Relaxed point defects in La2ZnMn3Ge4 (P42/mcm)

Each is one defect in a periodic cell, named by the atoms that it adds and removes. Nearby atoms may have rearranged, and its site needn't be the most stable one. Unless it was free, the lattice is the bulk crystal's, which may come from another functional.

One La vacancy (Ge32La15Mn24Zn8), relaxed in r2SCAN:
79
Lattice="-5.9755 -5.9755 0 5.9994 -5.9994 0 0 0 21.9714" pbc="T T T"
La -1.463 -7.461 0.019
La 1.502 -4.496 0.017
La -1.472 -1.471 0.018
Ge -1.469 -10.463 1.3
Ge -4.464 -7.467 1.3
Ge 1.517 -7.508 1.302
Ge -1.509 -4.481 1.302
Mn -2.954 -8.953 2.699
Mn 0.033 -8.986 2.724
Mn -2.987 -5.966 2.724
Zn 0.041 -5.957 2.744
Mn 3.009 -5.988 2.729
Zn -5.936 -5.935 2.707
Mn -2.983 -2.982 2.696
Mn 0.01 -2.99 2.729
Ge -1.473 -7.472 4.168
Ge -4.455 -4.454 4.187
Ge 1.546 -4.453 4.173
Ge -1.483 -1.482 4.164
La -1.45 -10.464 5.498
La 1.521 -7.462 5.495
La -4.466 -7.449 5.498
La -1.463 -4.477 5.495
Ge -1.486 -7.485 6.805
Ge 1.539 -4.46 6.81
Ge -4.448 -4.447 6.801
Ge -1.495 -1.494 6.802
Zn -5.961 -5.96 8.209
Zn 0.025 -5.973 8.209
Mn -2.96 -8.958 8.292
Mn 0.037 -8.963 8.256
Mn -2.964 -5.962 8.256
Mn 3.026 -5.976 8.258
Mn -2.971 -2.97 8.29
Mn 0.022 -2.973 8.258
Ge -1.455 -10.458 9.684
Ge -4.459 -7.454 9.684
Ge 1.529 -7.468 9.684
Ge -1.469 -4.47 9.684
La -1.454 -7.453 11.004
La -4.477 -4.476 11.003
La 1.51 -4.489 11.003
La -1.465 -1.464 11.004
Ge -1.456 -10.459 12.324
Ge -4.46 -7.455 12.324
Ge 1.528 -7.469 12.323
Ge -1.47 -4.471 12.323
Mn -2.96 -8.959 13.715
Mn 3.025 -5.978 13.749
Mn -2.973 -2.972 13.717
Mn 0.021 -2.974 13.749
Mn 0.036 -8.964 13.75
Zn -5.962 -5.962 13.798
Mn -2.965 -5.963 13.75
Zn 0.025 -5.973 13.798
Ge -1.486 -7.485 15.202
Ge 1.538 -4.46 15.197
Ge -4.449 -4.448 15.206
Ge -1.497 -1.496 15.205
La -1.451 -10.465 16.508
La 1.52 -7.463 16.512
La -4.466 -7.449 16.508
La -1.464 -4.478 16.512
Ge -1.473 -7.472 17.839
Ge -4.455 -4.454 17.82
Ge 1.546 -4.453 17.834
Ge -1.484 -1.484 17.843
Mn -2.954 -8.952 19.308
Mn 0.033 -8.986 19.283
Mn -2.987 -5.966 19.283
Zn 0.041 -5.957 19.263
Mn 3.009 -5.988 19.278
Zn -5.939 -5.938 19.3
Mn -2.984 -2.983 19.311
Mn 0.01 -2.989 19.278
Ge -1.468 -10.463 20.708
Ge -4.464 -7.467 20.708
Ge 1.517 -7.508 20.705
Ge -1.509 -4.482 20.705

One Mn vacancy (Ge32La16Mn23Zn8, net moment 3.7 μB), relaxed in r2SCAN:
79
Lattice="-5.9755 -5.9755 0 5.9994 -5.9994 0 0 0 21.9714" pbc="T T T"
La 4.514 -7.476 0.021
La 1.497 -4.511 0.021
La 1.498 -10.474 0.07
La -1.462 -7.488 0.07
Ge -4.474 -7.465 1.315
Ge -1.489 -4.498 1.315
Ge -1.433 -10.417 1.36
Ge 1.469 -7.545 1.36
Mn 3.006 -5.993 2.679
Mn -2.948 -2.987 2.703
Mn 0.006 -2.994 2.73
Mn 2.96 -3.001 2.703
Zn 0.027 -11.959 2.763
Mn -2.982 -5.981 2.779
Zn 0.008 -6.004 2.763
Ge 1.503 -10.425 4.133
Ge -1.467 -7.537 4.133
Ge 4.492 -7.494 4.162
Ge 1.519 -4.493 4.162
La -1.454 -10.463 5.424
La 1.49 -7.5 5.424
La -4.481 -7.462 5.474
La -1.482 -4.501 5.474
Ge -1.507 -7.494 6.764
Ge 4.486 -7.508 6.788
Ge -4.456 -4.469 6.764
Ge 1.525 -4.479 6.788
Mn 0.018 -8.981 8.217
Zn -5.967 -5.971 8.181
Mn -2.982 -5.981 8.236
Zn 0.004 -5.991 8.181
Mn 3.006 -5.993 8.23
Mn 0.006 -2.994 8.239
Mn -2.967 -8.976 8.256
Mn 3.003 -8.987 8.256
Ge -1.472 -10.476 9.656
Ge 1.508 -7.486 9.656
Ge -1.492 -4.485 9.659
Ge 1.504 -1.503 9.659
La -1.469 -7.469 10.978
La 4.516 -7.481 10.975
La -4.494 -4.494 10.978
La 1.495 -4.506 10.975
Ge -1.474 -10.474 12.294
Ge 1.51 -7.488 12.294
Ge -1.486 -4.488 12.294
Ge 1.498 -1.499 12.294
Mn 0.018 -8.981 13.725
Mn -2.982 -5.981 13.728
Mn 3.006 -5.993 13.721
Mn -2.986 -2.989 13.689
Mn 0.006 -2.994 13.727
Mn 2.998 -2.999 13.689
Zn 0.024 -11.973 13.771
Zn 0.012 -5.989 13.771
Ge -1.5 -7.501 15.177
Ge 4.487 -7.511 15.175
Ge -4.463 -4.462 15.177
Ge 1.525 -4.476 15.175
La -1.467 -10.482 16.487
La 1.503 -7.48 16.487
La -1.48 -4.497 16.495
La 1.492 -1.491 16.495
Ge 1.535 -10.46 17.819
Ge -1.499 -7.502 17.819
Ge 1.521 -4.478 17.817
Ge -1.509 -1.509 17.817
Zn 0.02 -11.959 19.236
Zn 0.016 -6.003 19.236
Mn 3.006 -5.993 19.248
Mn 0.018 -8.981 19.276
Mn 3.012 -8.985 19.295
Mn -2.982 -5.981 19.265
Mn 0.006 -2.994 19.26
Mn 3 -3.001 19.295
Ge -4.472 -7.473 20.68
Ge 1.531 -7.489 20.717
Ge -1.492 -4.49 20.68
Ge 4.48 -4.498 20.717

One Zn vacancy (Ge32La16Mn24Zn7, net moment 0.5 μB), relaxed in r2SCAN:
79
Lattice="-5.9755 -5.9755 0 5.9994 -5.9994 0 0 0 21.9714" pbc="T T T"
La -1.478 -7.477 0.007
La 1.502 -4.498 0.007
La -4.502 -4.502 0.053
La -1.473 -1.473 0.053
Ge 1.517 -7.492 1.312
Ge -1.493 -4.483 1.312
Ge 4.549 -4.549 1.343
Ge 1.451 -1.451 1.343
Mn 3 -3 2.641
Mn 0.022 -8.977 2.729
Mn -2.978 -5.978 2.729
Mn 3.002 -5.997 2.729
Mn 0.002 -2.998 2.729
Zn 0.012 -5.987 2.771
Mn -2.988 -2.988 2.751
Ge -4.516 -4.516 4.13
Ge -1.459 -1.459 4.13
Ge -1.505 -7.505 4.159
Ge 1.529 -4.47 4.159
La 4.52 -4.52 5.434
La 1.479 -1.479 5.434
La 1.514 -7.49 5.477
La -1.491 -4.485 5.477
Ge -1.502 -7.502 6.786
Ge -4.453 -4.453 6.759
Ge 1.526 -4.473 6.786
Ge -1.522 -1.522 6.759
Mn 0.024 -8.988 8.232
Mn -2.988 -5.976 8.232
Zn 0.012 -5.987 8.182
Mn 3.012 -5.999 8.232
Mn 0 -2.987 8.232
Zn 0 0 8.161
Mn -2.988 -2.988 8.27
Mn 3 -3 8.257
Ge 1.511 -7.486 9.662
Ge -1.487 -4.489 9.662
Ge 4.503 -4.503 9.653
Ge 1.497 -1.497 9.653
La -1.471 -7.471 10.973
La -4.494 -4.494 10.978
La 1.495 -4.504 10.973
La -1.482 -1.482 10.978
Ge 1.511 -7.487 12.294
Ge -1.487 -4.488 12.294
Ge 4.5 -4.5 12.292
Ge 1.499 -1.499 12.292
Mn 0.018 -8.982 13.722
Mn -2.983 -5.982 13.722
Mn 3.007 -5.993 13.722
Mn -2.988 -2.988 13.69
Mn 0.006 -2.993 13.722
Mn 3 -3 13.686
Zn 0.012 -5.987 13.769
Zn 0 0 13.768
Ge -1.5 -7.5 15.17
Ge -4.463 -4.463 15.173
Ge 1.524 -4.475 15.17
Ge -1.512 -1.512 15.173
La 1.505 -7.48 16.491
La -1.481 -4.495 16.491
La 4.509 -4.509 16.482
La 1.49 -1.49 16.482
Ge -1.499 -7.498 17.802
Ge -4.468 -4.468 17.814
Ge 1.523 -4.477 17.802
Ge -1.507 -1.507 17.814
Zn 0.012 -5.987 19.21
Zn 0 0 19.247
Mn 0.011 -8.987 19.256
Mn -2.988 -5.989 19.256
Mn 3.012 -5.986 19.256
Mn -2.988 -2.988 19.285
Mn 0.013 -2.988 19.256
Mn 3 -3 19.264
Ge 1.515 -7.491 20.672
Ge -1.491 -4.484 20.672
Ge 4.48 -4.48 20.703
Ge 1.52 -1.52 20.703

One Ge vacancy (Ge31La16Mn24Zn8, net moment 0.1 μB), relaxed in r2SCAN:
79
Lattice="-5.9755 -5.9755 0 5.9994 -5.9994 0 0 0 21.9714" pbc="T T T"
Ge 1.493 -7.468 1.309
Ge -1.505 -4.47 1.303
Ge 4.48 -4.48 1.298
Ge 1.481 -1.481 1.3
Mn 0 -8.966 2.726
Mn 2.996 -8.971 2.699
Mn -2.999 -5.963 2.73
Mn 2.991 -5.975 2.726
Mn -0.013 -2.977 2.73
Mn 2.981 -2.981 2.693
Zn -0.006 -5.969 2.782
Zn 5.982 -5.982 2.771
Ge 1.518 -10.447 4.176
Ge -1.522 -7.489 4.174
Ge 4.471 -7.494 4.176
Ge 1.513 -4.453 4.174
La 1.488 -7.464 5.492
La -1.494 -4.481 5.494
La 4.496 -4.496 5.483
La 1.479 -1.479 5.497
Ge 1.529 -10.447 6.814
Ge -1.504 -7.472 6.808
Ge 4.472 -7.504 6.814
Ge 1.496 -4.471 6.808
Mn 0 -8.969 8.243
Mn 2.993 -5.975 8.243
Zn 5.958 -5.958 8.193
Zn -0.115 -5.861 8.272
Mn -2.871 -5.85 8.274
Mn -0.126 -3.104 8.274
Mn -2.956 -3.019 8.318
Mn 2.983 -2.983 8.263
Ge 1.474 -7.45 9.638
Ge 1.464 -1.464 9.614
Ge 4.468 -4.468 9.672
La 1.463 -10.46 11
La -1.493 -7.45 10.994
La 4.485 -7.439 11
La 1.475 -4.482 10.994
Ge -1.526 -4.45 12.172
Ge 1.481 -7.456 12.283
Ge 4.471 -4.471 12.283
Ge 1.473 -1.473 12.274
Mn -0.005 -8.953 13.705
Mn 2.998 -8.973 13.664
Mn 2.977 -5.971 13.705
Mn -2.992 -5.936 13.695
Zn -0.049 -5.927 13.728
Mn -0.039 -2.984 13.695
Mn 2.967 -2.967 13.675
Zn 5.981 -5.981 13.756
Ge 1.509 -10.436 15.148
Ge -1.524 -7.473 15.144
Ge 4.46 -7.484 15.148
Ge 1.497 -4.451 15.144
La 1.476 -7.451 16.46
La -1.507 -4.468 16.46
La 4.481 -4.481 16.463
La 1.467 -1.467 16.46
Ge 1.513 -10.436 17.779
Ge -1.527 -7.477 17.777
Ge 4.46 -7.489 17.779
Ge 1.501 -4.449 17.777
Mn -0.006 -8.956 19.223
Mn -3.005 -5.957 19.222
Zn -0.012 -5.963 19.173
Mn 2.98 -5.97 19.223
Zn 5.975 -5.975 19.177
Mn -0.018 -2.97 19.222
Mn 2.987 -8.963 19.255
Mn 2.977 -2.977 19.254
Ge 1.488 -7.464 20.649
Ge -1.511 -4.464 20.644
Ge 4.477 -4.477 20.648
Ge 1.478 -1.478 20.648
La 1.488 -10.471 21.963
La 4.496 -7.463 21.963
La -1.49 -7.446 21.962
La 1.471 -4.485 21.962
